Relaxed crystal structures

CaRuO4 (P-1), relaxed in r2SCAN:
{"group": "P-1", "cell": {"a": 5.96, "b": 7.529, "c": 7.541, "alpha": 90.02, "beta": 90.12, "gamma": 99.79}, "sites": [["Ca", "2i", 0.1243, 0.1959, 0.3743], ["Ca", "2i", 0.2105, 0.1835, 0.8797], ["Ru", "2i", 0.3092, 0.7224, 0.8753], ["Ru", "2i", 0.3101, 0.734, 0.3717], ["O", "2i", 0.0807, 0.8657, 0.3482], ["O", "2i", 0.0891, 0.8617, 0.9002], ["O", "2i", 0.2268, 0.4914, 0.8966], ["O", "2i", 0.2369, 0.5031, 0.3498], ["O", "2i", 0.2383, 0.7248, 0.6235], ["O", "2i", 0.3938, 0.7643, 0.1229], ["O", "2i", 0.3976, 0.1777, 0.5903], ["O", "2i", 0.4005, 0.1907, 0.1637]]}

CaRhO4 (Pbcn), relaxed in r2SCAN:
{"group": "Pbcn", "cell": {"a": 5.278, "b": 12.229, "c": 4.994}, "sites": [["Ca", "4c", 0, 0.1614, 0.25], ["Rh", "4c", 0, 0.4289, 0.25], ["O", "8d", 0.1997, 0.4526, 0.572], ["O", "8d", 0.2146, 0.3243, 0.1147]]}

Sr2RuO4 (I4/mmm), relaxed in r2SCAN:
{"group": "I4/mmm", "cell": {"a": 3.89, "c": 12.692}, "sites": [["Sr", "4e", 0, 0, 0.3538], ["Ru", "2a", 0, 0, 0], ["O", "4c", 0, 0.5, 0], ["O", "4e", 0, 0, 0.1618]]}
